Relaxed structures: Im-3m W(110) on P-6m2 LiPd(10-11)

9 cells of W(110) on 5 of LiPd(10-11), with [1-11] along [4-51-3]; the film is strained by +3.0% and +0.7% in the plane and −1.2% along its normal. The learned potential PET-MAD placed the film on the substrate, for up to three pairs of terminations. DFT then relaxed up to 6 Å on each side of the interface, with the rest of the substrate held and the rest of the film rigid, and the same atoms of each slab alone.

The interface (Li30Pd30W54), relaxed in r2SCAN+rVV10:
114
Lattice="-6.9005 -4.7697 0 6.9005 -4.7697 0 0 0 38.4" pbc="T T F"
Li -4.136 -6.146 7.494
Li -1.376 -6.146 7.494
Li 1.384 -6.146 7.494
Li 4.144 -6.146 7.494
Pd -5.514 -3.914 7.497
Pd -2.754 -3.914 7.497
Pd 0.006 -3.914 7.497
Pd 2.766 -3.914 7.497
Pd 5.527 -3.914 7.497
Li 0.004 -1.377 7.494
Pd -2.757 -7.419 9.464
Pd 0.003 -7.419 9.464
Pd 2.764 -7.419 9.464
Pd -1.377 -2.649 9.464
Pd 1.383 -2.649 9.464
Li -5.522 -4.889 9.728
Li -2.762 -4.889 9.728
Li -0.002 -4.889 9.728
Li 2.759 -4.889 9.728
Li 5.519 -4.889 9.728
Pd -4.139 -6.212 11.509
Pd -1.379 -6.212 11.509
Pd 1.382 -6.212 11.509
Pd 4.142 -6.212 11.509
Pd 0.002 -1.442 11.509
Li -0.001 -8.401 11.811
Li -4.141 -3.631 11.811
Li -1.381 -3.632 11.811
Li 1.379 -3.631 11.811
Li 4.139 -3.632 11.811
Pd -5.522 -4.974 13.583
Pd -2.77 -4.975 13.572
Pd -0.004 -4.985 13.584
Pd 2.752 -4.968 13.562
Pd 5.508 -4.989 13.576
Li -1.506 -7.211 13.822
Li -2.88 -2.432 13.832
Li -0.123 -2.444 13.82
Li 2.646 -2.425 13.842
Li 1.263 -7.201 13.854
Pd -0.066 -8.524 15.615
Pd -1.423 -3.73 15.616
Pd 1.342 -3.704 15.629
Pd 4.099 -3.697 15.638
Pd -4.173 -3.668 15.658
Li -3.194 -5.986 15.83
Li 2.353 -5.97 15.814
Li 0.875 -1.286 15.823
Li -0.494 -6.069 15.851
Li -1.835 -1.272 15.852
Pd 1.081 -7.211 17.728
Li 0.551 -4.865 17.695
Li -5.151 -4.686 17.665
Li 6.02 -4.896 17.803
Li -2.325 -4.69 17.818
Li 3.14 -4.561 17.767
Pd -0.273 -2.627 17.847
Pd 2.405 -2.254 17.805
Pd -1.683 -7.301 17.9
Pd -3.107 -2.291 17.892
W -0.071 -7.929 20.028
W -3.136 -6.801 20.033
W 2.217 -6.261 20.004
W -1.616 -2.596 20.05
W 0.712 -1.006 20.048
W -0.827 -5.248 20.082
W 4.512 -4.712 20.097
W -3.937 -4.179 20.087
W 1.436 -3.662 20.053
W 1.459 -8.418 22.215
W -1.609 -7.36 22.228
W 3.746 -6.829 22.231
W 0.678 -5.771 22.216
W 6.049 -5.238 22.217
W -2.381 -4.708 22.214
W 2.989 -4.179 22.211
W -0.074 -3.119 22.227
W 2.212 -1.532 22.227
W -0.083 -7.888 24.424
W -3.145 -6.829 24.424
W 2.22 -6.299 24.422
W -0.845 -5.239 24.423
W 4.52 -4.71 24.423
W -3.918 -4.18 24.424
W 1.449 -3.649 24.424
W -1.617 -2.589 24.425
W 0.69 -0.999 24.424
W 1.452 -8.419 26.628
W -1.615 -7.359 26.628
W 3.752 -6.829 26.628
W -4.681 -6.299 26.628
W 0.686 -5.769 26.628
W 6.053 -5.239 26.628
W -2.381 -4.709 26.628
W 2.986 -4.179 26.628
W -0.081 -3.119 26.628
W -0.079 -7.891 28.83
W -3.146 -6.831 28.83
W 2.221 -6.301 28.83
W -0.846 -5.241 28.83
W 4.521 -4.711 28.83
W -3.913 -4.181 28.83
W 1.454 -3.651 28.83
W -1.613 -2.591 28.83
W 0.688 -1.002 28.83
W 1.458 -8.425 30.946
W -1.609 -7.365 30.946
W 3.758 -6.835 30.946
W -4.676 -6.305 30.946
W 0.691 -5.775 30.946
W 6.058 -5.245 30.946
W -2.376 -4.715 30.946
W 2.991 -4.185 30.946
W -0.076 -3.125 30.946

The strained slab of Im-3m W(110) alone (W54), relaxed in r2SCAN+rVV10:
54
Lattice="-6.9005 -4.7697 0 6.9005 -4.7697 0 0 0 24" pbc="T T F"
W -0.08 -7.881 6.567
W -3.147 -6.822 6.567
W 2.22 -6.292 6.567
W -0.847 -5.232 6.567
W 4.52 -4.702 6.567
W -3.914 -4.172 6.567
W 1.453 -3.642 6.567
W -1.614 -2.582 6.567
W 0.687 -0.992 6.567
W 1.452 -8.412 8.683
W -1.615 -7.352 8.683
W 3.752 -6.822 8.683
W -4.682 -6.292 8.683
W 0.685 -5.762 8.683
W 6.053 -5.232 8.683
W -2.381 -4.702 8.683
W 2.986 -4.172 8.683
W -0.081 -3.112 8.683
W -0.082 -7.882 10.896
W -3.149 -6.822 10.896
W 2.218 -6.292 10.896
W -0.848 -5.232 10.896
W 4.519 -4.702 10.896
W -3.915 -4.172 10.896
W 1.452 -3.642 10.896
W -1.615 -2.582 10.896
W 0.685 -0.992 10.896
W 1.452 -8.411 13.103
W -1.615 -7.352 13.103
W 3.752 -6.822 13.103
W -4.682 -6.292 13.103
W 0.685 -5.762 13.103
W 6.052 -5.232 13.103
W -2.382 -4.702 13.103
W 2.985 -4.172 13.103
W -0.082 -3.112 13.103
W -0.08 -7.884 15.305
W -3.147 -6.824 15.305
W 2.22 -6.294 15.305
W -0.847 -5.234 15.305
W 4.521 -4.704 15.305
W -3.913 -4.174 15.305
W 1.454 -3.644 15.305
W -1.613 -2.584 15.305
W 0.687 -0.994 15.305
W 1.457 -8.418 17.421
W -1.61 -7.358 17.421
W 3.757 -6.828 17.421
W -4.677 -6.298 17.421
W 0.69 -5.768 17.421
W 6.057 -5.238 17.421
W -2.377 -4.708 17.421
W 2.99 -4.178 17.421
W -0.077 -3.118 17.421
